Relaxed point defects in Ag2Pt3PdS8 (P2/m)

Each is one defect in a periodic cell, named by the atoms that it adds and removes. Nearby atoms may have rearranged, and its site needn't be the most stable one. Unless it was free, the lattice is the bulk crystal's, which may come from another functional.

One interstitial Pt atom (Ag8Pd4Pt13S32, charge +1, atomic moments summing to 0.8 μB), loosely relaxed in r2SCAN+rVV10:
57
Lattice="3.148 -7.1432 6.0253 -3.148 -7.1432 -6.0253 12.4881 0 0.0599" pbc="T T T"
S 7.134 -7.14 -4.786
S 0.805 -7.129 -4.654
Ag 3.132 -7.13 -3.684
Ag 9.372 -7.127 -3.594
Pd -1.571 -10.708 -3.015
Ag 5.872 -7.121 -2.749
Ag -0.124 -7.138 -2.346
S 5.071 -12.3 -1.31
S 11.356 -12.293 -1.324
S 5.113 -9.108 -1.29
S 11.32 -9.128 -1.288
S 2.263 -7.138 -1.314
S 5.089 -5.154 -1.322
S 11.313 -5.15 -1.292
S 5.058 -1.975 -1.299
S 11.343 -1.987 -1.312
S 2.095 -10.718 -1.221
S 8.327 -10.711 -1.215
S 8.32 -3.572 -1.219
S 2.082 -3.545 -1.22
S 8.349 -7.152 -1.119
Pt 9.386 -12.473 -0.01
Pt 0.007 -10.708 -0.005
Pt 6.251 -10.737 0.029
Pt 3.127 -8.95 0.007
Pt 6.248 -7.135 0.031
Pt 3.125 -5.311 -0.006
Pt 9.365 -5.325 0.046
Pt 6.24 -3.539 0.021
Pt 9.368 -1.809 0.005
Pt 3.124 -12.462 0.05
Pt 9.367 -8.959 0.057
Pt 12.486 -3.564 0.059
Pt 3.106 -1.801 0.065
S 4.142 -7.12 1.169
S 4.175 -10.701 1.273
S 10.409 -10.726 1.271
S 1.179 -9.12 1.346
S 7.375 -5.171 1.337
S 1.173 -5.144 1.342
S 4.167 -3.563 1.268
S 10.396 -3.556 1.273
S 1.15 -12.282 1.369
S 7.432 -12.299 1.351
S 7.402 -9.12 1.37
S 10.229 -7.136 1.368
S 1.138 -1.982 1.38
S 7.418 -1.975 1.361
Ag 12.616 -7.134 2.4
Ag 6.625 -7.168 2.812
Pd 1.577 -10.705 3.01
Pd 7.817 -10.708 3.038
Pd 7.816 -3.568 3.037
Ag 3.121 -7.145 3.635
Ag 9.362 -7.145 3.738
S 11.687 -7.144 4.708
S 5.355 -7.133 4.844

S in place of one Ag atom (Ag7Pd4Pt12S33, charge +1), loosely relaxed in r2SCAN+rVV10:
56
Lattice="3.148 -7.1432 6.0253 -3.148 -7.1432 -6.0253 12.4881 0 0.0599" pbc="T T T"
S 0.803 -7.155 -4.689
S 7.153 -7.148 -4.701
Ag 3.145 -7.127 -3.675
Pd 4.679 -10.682 -2.974
Pd 4.703 -3.598 -2.98
S 9.381 -7.11 -2.928
Ag 5.968 -7.156 -2.543
Ag -0.306 -7.135 -2.428
S 5.12 -12.285 -1.351
S 11.336 -12.297 -1.348
S 2.101 -10.734 -1.263
S 11.3 -9.158 -1.288
S 5.1 -9.113 -1.307
S 2.193 -7.148 -1.336
S 5.1 -5.187 -1.321
S 11.288 -5.132 -1.292
S 2.096 -3.574 -1.268
S 5.112 -2.009 -1.332
S 11.335 -2.008 -1.339
S 8.337 -10.722 -1.187
S 8.493 -7.14 -1.167
S 8.336 -3.573 -1.185
Pt 3.15 -12.484 -0.01
Pt 9.404 -12.489 0.034
Pt 0.024 -10.731 -0.041
Pt 6.257 -10.717 0.035
Pt 3.108 -8.954 -0.016
Pt 3.115 -5.341 -0.024
Pt 0.024 -3.572 -0.04
Pt 6.257 -3.572 0.032
Pt 3.13 -1.825 -0.002
Pt 9.401 -1.807 0.04
Pt 9.362 -8.976 0.089
Pt 9.357 -5.317 0.09
S 4.165 -10.705 1.233
S 4.162 -3.593 1.234
S 1.18 -12.327 1.272
S 10.449 -10.74 1.287
S 1.163 -9.148 1.323
S 3.977 -7.144 1.279
S 1.168 -5.142 1.32
S 10.45 -3.551 1.29
S 1.169 -1.969 1.276
S 7.432 -12.309 1.367
S 7.408 -9.151 1.422
S 10.225 -7.144 1.389
S 7.401 -5.131 1.415
S 7.424 -1.967 1.37
Ag 6.34 -7.141 2.406
Ag 12.601 -7.145 2.41
Pd 1.57 -10.743 2.961
Pd 1.561 -3.549 2.967
Ag 3.066 -7.155 3.608
Ag 9.327 -7.152 3.73
S 5.422 -7.155 4.721
S 11.689 -7.153 4.754

S in place of one Pd atom (Ag8Pd3Pt12S33, charge -2), loosely relaxed in r2SCAN+rVV10:
56
Lattice="3.148 -7.1432 6.0253 -3.148 -7.1432 -6.0253 12.4881 0 0.0599" pbc="T T T"
S 0.919 -7.089 -4.898
S 7.15 -7.09 -4.7
Ag 3.184 -7.083 -3.539
Ag 9.464 -7.155 -3.258
S 10.816 -4.941 -3.079
Pd 4.66 -10.624 -2.98
Pd 10.894 -10.599 -2.958
Pd 4.659 -3.595 -2.979
Ag -0.146 -7.077 -2.63
Ag 6.105 -7.081 -2.469
S 11.294 -12.251 -1.388
S 5.169 -12.225 -1.397
S 2.08 -10.642 -1.364
S 5.049 -2.006 -1.351
S 5.127 -9.058 -1.321
S 11.293 -8.981 -1.303
S 2.177 -7.087 -1.284
S 5.051 -5.159 -1.293
S 11.246 -2.074 -1.271
S 8.342 -10.661 -1.19
S 1.988 -3.554 -1.205
S 8.326 -3.583 -1.101
S 8.357 -7.101 -1.037
S 11.397 -5.359 -0.81
Pt 3.129 -12.466 -0.187
Pt 0.016 -10.669 -0.125
Pt 9.392 -12.444 0.016
Pt 6.255 -10.683 0.018
Pt 3.099 -8.909 -0.048
Pt 3.075 -5.294 0.031
Pt 6.203 -3.537 0.05
Pt 3.091 -1.776 -0.036
Pt 9.358 -8.919 0.109
Pt 9.36 -1.769 0.097
Pt 9.331 -5.337 0.247
Pt 12.438 -3.529 0.16
S 1.046 -12.511 0.859
S 4.122 -10.719 1.161
S 10.473 -10.698 1.254
S 1.193 -9.183 1.288
S 3.909 -7.129 1.327
S 4.115 -3.51 1.254
S 7.417 -12.295 1.353
S 7.404 -9.148 1.425
S 1.163 -5.095 1.426
S 10.382 -3.498 1.409
S 7.344 -1.913 1.387
S 1.14 -1.845 1.355
S 10.186 -7.164 1.507
S 7.301 -5.078 1.458
Ag 6.303 -7.152 2.291
Ag 12.659 -7.216 2.387
Ag 2.939 -7.24 3.683
Ag 9.3 -7.162 3.799
S 5.413 -7.164 4.587
S 11.69 -7.139 4.751

Ag in place of one S atom (Ag9Pd4Pt12S31, charge -1, atomic moments summing to 1.6 μB), loosely relaxed in r2SCAN+rVV10:
56
Lattice="3.148 -7.1432 6.0253 -3.148 -7.1432 -6.0253 12.4881 0 0.0599" pbc="T T T"
S 0.859 -7.144 -4.714
S 7.096 -7.091 -4.576
Ag 3.247 -7.195 -3.59
Ag 9.432 -7.129 -3.543
Pd 10.902 -3.576 -2.956
Pd 10.901 -10.717 -2.918
Pd 4.642 -3.569 -2.949
Ag -0.115 -7.157 -2.417
Ag 6.133 -7.128 -2.316
Ag 8.223 -3.576 -1.948
S 5.098 -12.289 -1.342
S 11.331 -12.308 -1.253
S 5.091 -9.146 -1.336
S 2.263 -7.152 -1.289
S 5.065 -5.15 -1.289
S 11.325 -5.158 -1.31
S 5.055 -1.991 -1.281
S 11.321 -1.998 -1.303
S 2.089 -10.718 -1.236
S 8.361 -10.715 -1.157
S 11.335 -9.131 -1.246
S 8.522 -7.175 -1.227
S 2.066 -3.574 -1.212
Pt 3.147 -12.471 0.009
Pt 0.027 -10.719 0.019
Pt 6.259 -10.714 0.033
Pt 3.137 -8.959 0.017
Pt 3.104 -5.326 0.033
Pt 9.374 -5.309 -0.007
Pt 6.25 -3.567 0.005
Pt 3.093 -1.82 0.042
Pt 9.366 -1.84 0.002
Pt 9.388 -12.479 0.11
Pt 9.386 -8.948 0.117
Pt 12.47 -3.576 0.063
S 10.364 -3.572 1.229
S 1.183 -12.315 1.347
S 4.184 -10.712 1.258
S 4.004 -7.138 1.314
S 7.435 -5.119 1.291
S 7.434 -2.017 1.3
S 7.407 -12.295 1.409
S 10.482 -10.717 1.404
S 1.176 -9.12 1.356
S 7.408 -9.126 1.411
S 10.247 -7.182 1.445
S 1.128 -5.157 1.37
S 4.026 -3.573 1.36
S 1.125 -1.986 1.377
Ag 6.388 -7.084 2.424
Ag 12.584 -7.152 2.483
Pd 7.834 -3.572 2.998
Ag 3.034 -7.142 3.612
Ag 9.281 -7.17 3.707
S 5.411 -7.141 4.734
S 11.671 -7.121 4.8

Ag in place of one S atom (Ag9Pd4Pt12S31, charge -3), loosely relaxed in r2SCAN+rVV10:
56
Lattice="3.148 -7.1432 6.0253 -3.148 -7.1432 -6.0253 12.4881 0 0.0599" pbc="T T T"
S 0.861 -7.145 -4.716
S 7.113 -6.999 -4.498
Ag 3.283 -7.211 -3.609
Ag 9.429 -7.075 -3.534
Pd 10.898 -10.718 -2.914
Pd 4.633 -3.569 -2.932
Ag -0.11 -7.165 -2.418
Ag 6.122 -7.092 -2.267
Ag 8.236 -3.615 -2.022
S 5.127 -12.284 -1.367
S 5.112 -9.15 -1.36
S 11.335 -12.305 -1.252
S 2.106 -10.717 -1.251
S 2.277 -7.149 -1.316
S 11.321 -5.17 -1.332
S 11.311 -1.991 -1.325
S 8.396 -10.707 -1.188
S 11.342 -9.136 -1.247
S 8.535 -7.201 -1.22
S 5.039 -5.131 -1.246
S 2.046 -3.571 -1.188
S 5.022 -2.014 -1.236
Pt 3.167 -12.478 -0.011
Pt 0.042 -10.722 0.011
Pt 6.271 -10.715 0.024
Pt 3.15 -8.948 -0.001
Pt 9.386 -5.347 -0.038
Pt 6.289 -3.567 -0.034
Pt 9.373 -1.814 -0.041
Pt 9.399 -12.457 0.125
Pt 9.406 -8.955 0.133
Pt 3.059 -5.325 0.067
Pt 12.438 -3.577 0.054
Pt 3.048 -1.82 0.077
S 10.324 -3.572 1.175
S 1.212 -12.315 1.329
S 4.175 -10.706 1.257
S 1.195 -9.119 1.343
S 4.004 -7.135 1.315
S 7.451 -5.115 1.252
S 7.452 -2.018 1.257
S 7.411 -12.283 1.411
S 10.525 -10.719 1.434
S 7.412 -9.136 1.415
S 1.064 -5.172 1.375
S 1.056 -1.966 1.385
S 10.258 -7.246 1.526
S 3.86 -3.576 1.475
Ag 6.413 -7.074 2.404
Ag 12.575 -7.189 2.487
Pd 1.593 -10.72 2.993
Pd 7.852 -3.57 2.967
Ag 3.031 -7.143 3.608
Ag 9.271 -7.217 3.771
S 5.423 -7.139 4.71
S 11.691 -7.097 4.81

Ag in place of one S atom (Ag9Pd4Pt12S31, charge -2, atomic moments summing to 0.8 μB), loosely relaxed in r2SCAN+rVV10:
56
Lattice="3.148 -7.1432 6.0253 -3.148 -7.1432 -6.0253 12.4881 0 0.0599" pbc="T T T"
S 0.856 -7.146 -4.714
S 7.112 -7.055 -4.543
Ag 3.259 -7.195 -3.597
Ag 9.434 -7.105 -3.549
Pd 10.9 -10.721 -2.918
Pd 4.648 -3.566 -2.938
Ag -0.111 -7.16 -2.409
Ag 6.129 -7.106 -2.304
Ag 8.223 -3.593 -1.971
S 5.12 -12.284 -1.355
S 11.331 -12.31 -1.251
S 5.109 -9.145 -1.346
S 2.267 -7.151 -1.302
S 11.313 -5.164 -1.327
S 5.063 -5.141 -1.267
S 5.041 -1.996 -1.255
S 11.308 -1.994 -1.315
S 2.096 -10.719 -1.245
S 8.374 -10.715 -1.16
S 11.336 -9.135 -1.243
S 8.527 -7.191 -1.231
S 2.054 -3.574 -1.208
Pt 3.157 -12.477 -0.005
Pt 0.032 -10.722 0.016
Pt 6.271 -10.711 0.033
Pt 3.142 -8.954 0.005
Pt 3.083 -5.327 0.043
Pt 9.374 -5.342 -0.028
Pt 6.263 -3.552 0.01
Pt 9.366 -1.808 -0.01
Pt 9.392 -12.474 0.12
Pt 9.389 -8.951 0.123
Pt 12.448 -3.579 0.054
Pt 3.07 -1.822 0.056
S 4.183 -10.711 1.249
S 10.334 -3.576 1.19
S 1.2 -12.315 1.334
S 1.183 -9.12 1.346
S 4.001 -7.138 1.312
S 7.442 -5.116 1.276
S 7.444 -2.005 1.292
S 7.412 -12.288 1.419
S 10.508 -10.724 1.434
S 7.41 -9.125 1.421
S 1.1 -5.161 1.371
S 3.967 -3.579 1.394
S 1.091 -1.985 1.378
S 10.258 -7.223 1.487
Ag 6.393 -7.074 2.414
Ag 12.582 -7.168 2.484
Pd 1.575 -10.72 2.999
Pd 7.854 -3.569 2.985
Ag 3.034 -7.144 3.612
Ag 9.273 -7.196 3.733
S 5.414 -7.142 4.724
S 11.674 -7.105 4.802

Pd in place of one S atom (Ag8Pd5Pt12S31, charge +2), loosely relaxed in r2SCAN+rVV10:
56
Lattice="3.148 -7.1432 6.0253 -3.148 -7.1432 -6.0253 12.4881 0 0.0599" pbc="T T T"
Pd 9.394 -7.039 -5.83
S 7.244 -7.127 -4.784
S 0.782 -7.149 -4.609
Ag 3.209 -7.139 -3.678
Ag 10.176 -6.46 -3.363
Pd 4.672 -10.682 -2.963
Pd 4.682 -3.575 -2.972
Pd 10.911 -10.68 -2.913
Ag 6.301 -7.146 -2.3
Ag 0.07 -7.22 -2.131
S 11.33 -2.053 -1.397
S 5.015 -12.27 -1.303
S 11.357 -12.315 -1.262
S 5.082 -9.117 -1.294
S 11.328 -9.147 -1.254
S 2.365 -7.147 -1.317
S 8.614 -7.128 -1.328
S 11.322 -5.189 -1.321
S 5.115 -5.149 -1.317
S 5.052 -1.971 -1.304
S 8.326 -10.725 -1.196
S 2.104 -3.556 -1.245
S 8.33 -3.561 -1.212
S 2.05 -10.779 -1.129
Pt 9.367 -12.477 0.031
Pt 6.225 -10.725 0.042
Pt 3.112 -8.976 0.032
Pt 9.37 -8.954 0.049
Pt 3.144 -5.309 -0.001
Pt 9.375 -5.323 0.041
Pt 0.005 -3.576 -0.049
Pt 6.258 -3.539 0.036
Pt 9.394 -1.804 -0.009
Pt 3.088 -12.489 0.121
Pt 12.491 -10.738 0.115
Pt 3.091 -1.795 0.052
S 4.14 -10.711 1.311
S 10.396 -10.72 1.304
S 3.973 -7.132 1.277
S 1.166 -5.101 1.336
S 10.423 -3.553 1.256
S 4.158 -3.547 1.263
S 1.063 -1.886 1.296
S 7.425 -12.302 1.379
S 1.137 -9.184 1.351
S 7.415 -9.163 1.383
S 10.189 -7.13 1.374
S 7.437 -5.097 1.385
S 7.466 -1.96 1.373
Ag 6.292 -7.122 2.041
Ag 12.546 -7.129 2.344
Pd 1.564 -10.81 2.909
Ag 2.838 -7.15 3.39
Ag 9.259 -7.117 3.718
S 11.657 -7.131 4.718
S 5.211 -7.089 4.964

Pd in place of one S atom (Ag8Pd5Pt12S31, charge +1, atomic moments summing to 0.9 μB), loosely relaxed in r2SCAN+rVV10:
56
Lattice="3.148 -7.1432 6.0253 -3.148 -7.1432 -6.0253 12.4881 0 0.0599" pbc="T T T"
S 7.24 -7.123 -4.811
S 0.81 -7.157 -4.62
Ag 3.231 -7.148 -3.652
Ag 10.122 -6.314 -3.451
Pd 10.908 -10.689 -2.926
Ag 6.297 -7.16 -2.366
Ag 0.011 -7.232 -2.214
S 5.114 -5.155 -1.353
S 11.34 -2.022 -1.381
S 5.023 -12.274 -1.292
S 11.358 -12.325 -1.25
S 11.323 -9.159 -1.255
S 5.072 -9.129 -1.322
S 2.324 -7.155 -1.315
S 8.618 -7.117 -1.345
S 11.329 -5.182 -1.311
S 5.073 -1.984 -1.304
S 8.309 -10.704 -1.194
S 2.101 -3.554 -1.246
S 8.331 -3.582 -1.21
S 2.033 -10.794 -1.112
Pt 9.353 -12.466 0.025
Pt 6.211 -10.71 0.046
Pt 3.107 -8.977 0.019
Pt 9.359 -8.94 0.045
Pt 3.15 -5.321 -0.025
Pt 9.375 -5.335 0.04
Pt 0.01 -3.566 -0.044
Pt 6.256 -3.569 0.03
Pt 9.389 -1.812 -0.01
Pd 0.047 -14.176 0.063
Pt 3.087 -12.492 0.131
Pt 12.489 -10.742 0.144
Pt 3.114 -1.813 0.056
S 4.058 -7.137 1.218
S 4.117 -10.707 1.324
S 10.379 -10.712 1.307
S 1.178 -5.107 1.325
S 4.165 -3.576 1.262
S 10.426 -3.554 1.258
S 1.096 -1.886 1.312
S 7.406 -12.288 1.375
S 1.143 -9.176 1.359
S 7.382 -9.101 1.379
S 10.205 -7.135 1.366
S 7.413 -5.167 1.377
S 7.456 -1.984 1.368
Ag 12.556 -7.125 2.359
Ag 6.303 -7.122 2.593
Pd 1.584 -10.782 2.925
Pd 7.819 -10.699 3.035
Pd 7.817 -3.572 3.043
Ag 2.862 -7.137 3.313
Ag 9.251 -7.112 3.698
S 11.649 -7.133 4.721
S 5.285 -7.118 4.923

Pd in place of one Ag atom (Ag7Pd5Pt12S32, charge +1), loosely relaxed in r2SCAN+rVV10:
56
Lattice="3.148 -7.1432 6.0253 -3.148 -7.1432 -6.0253 12.4881 0 0.0599" pbc="T T T"
S 0.842 -7.143 -4.718
S 7.123 -7.149 -4.689
Pd 9.264 -7.152 -3.754
Ag 3.2 -7.133 -3.581
Pd 4.681 -10.711 -2.982
Pd 10.905 -10.686 -2.958
Pd 4.677 -3.59 -2.977
Pd 10.893 -3.595 -2.96
Ag -0.164 -7.145 -2.442
Ag 6.313 -7.157 -2.267
S 8.685 -7.154 -1.363
S 5.069 -12.297 -1.322
S 11.351 -12.283 -1.324
S 5.095 -9.134 -1.311
S 11.331 -9.126 -1.281
S 2.237 -7.149 -1.281
S 5.1 -5.165 -1.314
S 11.33 -5.163 -1.3
S 5.055 -1.999 -1.306
S 11.328 -2.006 -1.312
S 2.076 -10.721 -1.224
S 8.33 -10.731 -1.195
S 2.066 -3.565 -1.227
S 8.321 -3.564 -1.193
Pt 3.1 -12.495 0.007
Pt 9.417 -12.481 0.035
Pt 0.002 -10.719 0.001
Pt 6.248 -10.734 0.033
Pt 3.117 -8.956 0.022
Pt 9.361 -8.958 0.042
Pt 3.121 -5.332 0.007
Pt 9.373 -5.341 0.028
Pt 6.243 -3.563 0.041
Pt 3.08 -1.793 0.019
Pt 12.48 -3.568 0.059
Pt 9.392 -1.81 0.051
S 4.149 -10.732 1.26
S 10.419 -10.716 1.296
S 3.965 -7.141 1.32
S 1.164 -5.138 1.345
S 4.14 -3.561 1.263
S 10.408 -3.579 1.293
S 1.098 -12.346 1.369
S 7.438 -12.319 1.378
S 7.407 -9.151 1.389
S 1.161 -9.142 1.354
S 10.22 -7.146 1.351
S 7.413 -5.151 1.377
S 7.418 -1.977 1.394
S 1.074 -1.94 1.377
Ag 6.323 -7.143 2.358
Ag 12.598 -7.134 2.439
Ag 3.065 -7.155 3.666
Ag 9.282 -7.161 3.681
S 5.421 -7.147 4.713
S 11.673 -7.146 4.762

Pt in place of one S atom (Ag8Pd4Pt13S31, charge +2), loosely relaxed in r2SCAN+rVV10:
56
Lattice="3.148 -7.1432 6.0253 -3.148 -7.1432 -6.0253 12.4881 0 0.0599" pbc="T T T"
Pt 9.405 -7.025 -5.826
S 7.259 -7.151 -4.79
S 0.798 -7.14 -4.628
Ag 3.224 -7.136 -3.652
Ag 10.129 -6.415 -3.336
Pd 4.673 -10.68 -2.964
Pd 4.678 -3.57 -2.973
Pd 10.942 -10.707 -2.885
Ag 0.059 -7.244 -2.189
Ag 6.295 -7.142 -2.226
S 11.304 -2.088 -1.422
S 5.024 -12.27 -1.308
S 5.081 -9.121 -1.294
S 2.348 -7.142 -1.313
S 8.613 -7.142 -1.322
S 11.322 -5.211 -1.322
S 5.104 -5.138 -1.316
S 2.096 -3.548 -1.254
S 5.048 -1.968 -1.3
S 11.401 -12.373 -1.177
S 8.349 -10.737 -1.199
S 11.342 -9.157 -1.247
S 8.318 -3.572 -1.211
S 2.053 -10.768 -1.123
Pt -0.004 -3.575 -0.06
Pt 9.372 -12.485 0.049
Pt 6.231 -10.727 0.038
Pt 3.113 -8.964 0.032
Pt 3.132 -5.299 -0.004
Pt 9.37 -5.333 0.04
Pt 6.252 -3.536 0.04
Pt 3.079 -1.775 0.037
Pt 9.39 -1.816 -0.013
Pt 3.104 -12.472 0.118
Pt 12.501 -10.737 0.137
Pt 9.381 -8.963 0.052
S 1.02 -1.832 1.233
S 4.147 -10.697 1.314
S 10.4 -10.722 1.322
S 3.967 -7.117 1.272
S 1.163 -5.086 1.339
S 10.42 -3.564 1.25
S 4.134 -3.529 1.262
S 7.423 -12.302 1.381
S 1.144 -9.173 1.361
S 7.422 -9.166 1.377
S 10.19 -7.135 1.378
S 7.436 -5.092 1.386
S 7.464 -1.955 1.375
Ag 6.295 -7.124 1.969
Ag 12.546 -7.113 2.341
Pd 1.571 -10.825 2.894
Ag 2.829 -7.197 3.371
Ag 9.271 -7.119 3.724
S 11.665 -7.132 4.723
S 5.213 -7.061 4.95

Pt in place of one S atom (Ag8Pd4Pt13S31, charge +1, atomic moments summing to 0.9 μB), loosely relaxed in r2SCAN+rVV10:
56
Lattice="3.148 -7.1432 6.0253 -3.148 -7.1432 -6.0253 12.4881 0 0.0599" pbc="T T T"
Pt 9.383 -7.048 -5.824
S 7.252 -7.159 -4.783
S 0.779 -7.143 -4.608
Ag 3.207 -7.137 -3.662
Ag 10.148 -6.392 -3.366
Pd 4.676 -10.682 -2.97
Pd 4.674 -3.564 -2.971
Pd 10.917 -10.712 -2.913
Ag 0.047 -7.26 -2.18
Ag 6.297 -7.145 -2.231
S 11.304 -2.081 -1.424
S 5.02 -12.275 -1.307
S 11.337 -9.178 -1.252
S 5.084 -9.126 -1.3
S 2.343 -7.142 -1.319
S 8.624 -7.14 -1.336
S 11.33 -5.206 -1.325
S 5.11 -5.135 -1.322
S 2.091 -3.542 -1.251
S 5.045 -1.957 -1.3
S 11.416 -12.38 -1.159
S 8.354 -10.737 -1.196
S 8.322 -3.574 -1.219
S 2.048 -10.77 -1.109
Pt -0.002 -3.57 -0.058
Pt 6.233 -10.727 0.038
Pt 3.116 -8.96 0.03
Pt 3.133 -5.301 -0.016
Pt 9.377 -5.333 0.032
Pt 6.251 -3.532 0.035
Pt 3.076 -1.778 0.049
Pt 9.391 -1.815 -0.013
Pt 3.07 -12.466 0.15
Pt 9.381 -12.489 0.058
Pt 9.382 -8.962 0.052
Pt 12.511 -10.725 0.156
S 10.423 -3.564 1.247
S 4.146 -10.689 1.321
S 10.402 -10.718 1.329
S 3.971 -7.112 1.268
S 1.164 -5.098 1.323
S 4.143 -3.54 1.262
S 1.039 -1.852 1.279
S 7.421 -12.298 1.382
S 1.154 -9.165 1.365
S 7.418 -9.159 1.377
S 10.197 -7.137 1.371
S 7.439 -5.09 1.378
S 7.462 -1.952 1.372
Ag 6.296 -7.118 1.966
Ag 12.55 -7.116 2.343
Pd 1.581 -10.823 2.884
Ag 2.822 -7.185 3.357
Ag 9.278 -7.109 3.717
S 11.667 -7.129 4.724
S 5.205 -7.068 4.961

Pt in place of one S atom (Ag8Pd4Pt13S31, charge -1, atomic moments summing to 0.8 μB), loosely relaxed in r2SCAN+rVV10:
56
Lattice="3.148 -7.1432 6.0253 -3.148 -7.1432 -6.0253 12.4881 0 0.0599" pbc="T T T"
S 0.85 -7.141 -4.703
S 7.048 -7.142 -4.677
Ag 9.369 -7.146 -3.849
Ag 3.193 -7.134 -3.596
Pd 10.925 -10.718 -2.93
Pd 10.925 -3.573 -2.923
Ag 5.964 -7.157 -2.515
Ag -0.137 -7.146 -2.425
Pt 8.369 -7.156 -1.373
S 5.096 -12.3 -1.328
S 11.336 -12.297 -1.275
S 5.076 -9.123 -1.319
S 11.323 -9.132 -1.264
S 2.241 -7.147 -1.272
S 5.084 -5.167 -1.331
S 11.325 -5.165 -1.267
S 5.1 -1.987 -1.326
S 11.335 -1.994 -1.266
S 2.09 -10.708 -1.219
S 8.32 -10.678 -1.221
S 2.093 -3.582 -1.229
S 8.334 -3.588 -1.207
Pt 3.143 -12.473 0.018
Pt 9.375 -12.447 0.044
Pt 0.015 -10.715 0.02
Pt 6.25 -10.701 0.023
Pt 3.122 -8.948 0.034
Pt 3.137 -5.338 0.017
Pt 0.017 -3.578 0.014
Pt 6.255 -3.579 0.023
Pt 3.136 -1.815 0.02
Pt 9.378 -8.99 0.078
Pt 9.381 -5.299 0.073
Pt 9.371 -1.829 0.053
S 4.177 -10.712 1.267
S 4.014 -7.14 1.321
S 10.212 -7.137 1.31
S 4.179 -3.573 1.26
S 1.194 -12.285 1.368
S 7.407 -12.278 1.366
S 10.456 -10.762 1.354
S 1.161 -9.128 1.387
S 7.412 -9.119 1.378
S 1.178 -5.157 1.366
S 7.416 -5.158 1.375
S 10.47 -3.499 1.363
S 1.189 -2.001 1.365
S 7.409 -1.996 1.378
Ag 6.377 -7.134 2.463
Ag 12.58 -7.136 2.464
Pd 7.819 -10.706 3.039
Pd 7.818 -3.574 3.042
Ag 3.03 -7.145 3.616
Ag 9.287 -7.141 3.625
S 5.397 -7.147 4.757
S 11.641 -7.141 4.774

Pt in place of one Ag atom (Ag7Pd4Pt13S32, charge +3), loosely relaxed in r2SCAN+rVV10:
56
Lattice="3.148 -7.1432 6.0253 -3.148 -7.1432 -6.0253 12.4881 0 0.0599" pbc="T T T"
S 0.848 -7.118 -4.694
S 7.148 -7.095 -4.565
Ag 3.202 -7.144 -3.614
Pt 9.411 -6.994 -3.641
Pd 10.886 -3.64 -2.956
Pd 10.904 -10.664 -2.943
Ag -0.153 -7.168 -2.409
Ag 6.063 -7.161 -2.234
S 8.553 -7.246 -1.466
S 5.095 -12.321 -1.342
S 11.346 -12.285 -1.325
S 5.048 -9.183 -1.317
S 11.336 -9.128 -1.261
S 2.244 -7.14 -1.287
S 11.371 -5.152 -1.295
S 5.066 -5.114 -1.317
S 5.06 -1.972 -1.305
S 11.343 -2.023 -1.327
S 8.324 -10.775 -1.195
S 2.075 -10.729 -1.234
S 2.071 -3.527 -1.191
S 8.341 -3.517 -1.191
Pt 9.381 -5.368 -0.052
Pt 3.129 -12.503 -0.024
Pt 6.244 -10.749 0.024
Pt 3.091 -8.961 0.024
Pt 9.348 -8.971 0.01
Pt 3.112 -5.318 0.019
Pt 6.249 -3.544 0.03
Pt 9.428 -12.483 0.066
Pt 12.487 -10.735 0.061
Pt 12.483 -3.553 0.086
Pt 3.099 -1.763 0.053
Pt 9.436 -1.817 0.086
S 4.146 -10.735 1.25
S 1.124 -12.393 1.279
S 10.405 -10.695 1.301
S 10.194 -7.154 1.296
S 3.935 -7.142 1.315
S 7.421 -5.172 1.319
S 4.159 -3.553 1.267
S 10.39 -3.645 1.279
S 7.44 -12.305 1.395
S 1.141 -9.163 1.373
S 7.387 -9.143 1.358
S 1.159 -5.123 1.374
S 7.443 -1.986 1.405
S 1.119 -1.896 1.427
Ag 6.297 -7.14 2.316
Ag 12.551 -7.139 2.402
Pd 7.799 -10.695 3.046
Pd 7.832 -3.607 3.023
Ag 3.095 -7.157 3.691
Ag 9.368 -7.169 3.681
S 5.455 -7.154 4.693
S 11.736 -7.161 4.794

Pt in place of one Ag atom (Ag7Pd4Pt13S32, charge +1, atomic moments summing to 1.7 μB), relaxed in r2SCAN+rVV10:
56
Lattice="3.148 -7.1432 6.0253 -3.148 -7.1432 -6.0253 12.4881 0 0.0599" pbc="T T T"
S 0.872 -7.124 -4.717
S 7.154 -7.137 -4.607
Pt 9.425 -7.058 -3.652
Ag 3.217 -7.142 -3.559
Pd 10.9 -3.618 -2.955
Pd 10.907 -10.677 -2.939
Ag -0.183 -7.159 -2.466
Ag 6.112 -7.154 -2.275
S 8.57 -7.219 -1.435
S 5.091 -12.317 -1.341
S 11.344 -12.297 -1.31
S 5.064 -9.167 -1.319
S 11.344 -9.129 -1.268
S 2.22 -7.142 -1.269
S 11.36 -5.157 -1.294
S 5.062 -5.135 -1.315
S 5.059 -1.979 -1.31
S 11.329 -2.009 -1.311
S 8.329 -10.765 -1.199
S 2.073 -10.729 -1.228
S 2.059 -3.536 -1.199
S 8.325 -3.544 -1.203
Pt 3.132 -12.489 -0.009
Pt 6.248 -10.741 0.025
Pt 3.104 -8.963 0.021
Pt 9.362 -8.976 0.014
Pt 9.378 -5.359 -0.033
Pt 3.106 -5.315 0.021
Pt 6.24 -3.554 0.03
Pt 3.097 -1.774 0.037
Pt 9.418 -12.487 0.061
Pt 12.49 -10.733 0.067
Pt 12.475 -3.549 0.086
Pt 9.402 -1.822 0.068
S 1.136 -12.372 1.319
S 4.158 -10.727 1.257
S 10.414 -10.708 1.3
S 10.232 -7.153 1.293
S 3.971 -7.138 1.308
S 7.418 -5.169 1.33
S 4.15 -3.55 1.27
S 10.388 -3.619 1.284
S 7.435 -12.309 1.39
S 1.155 -9.149 1.366
S 7.404 -9.136 1.36
S 1.153 -5.128 1.37
S 7.426 -1.98 1.395
S 1.111 -1.903 1.418
Ag 6.339 -7.14 2.377
Ag 12.592 -7.139 2.465
Pd 7.806 -10.705 3.043
Pd 7.825 -3.594 3.024
Ag 3.058 -7.156 3.643
Ag 9.308 -7.164 3.621
S 5.419 -7.143 4.711
S 11.679 -7.155 4.795
